Relaxed crystal structures

Ge2TeS (R-3m), relaxed in r2SCAN:
{"group": "R-3m", "cell": {"a": 4.033, "c": 19.601}, "sites": [["Ge", "6c", 0, 0, 0.2414], ["Te", "3a", 0, 0, 0], ["S", "3b", 0, 0, 0.5]]}

Si2TeSe (R-3m), relaxed in r2SCAN:
{"group": "R-3m", "cell": {"a": 3.982, "c": 19.377}, "sites": [["Si", "6c", 0, 0, 0.245], ["Te", "3a", 0, 0, 0], ["Se", "3b", 0, 0, 0.5]]}
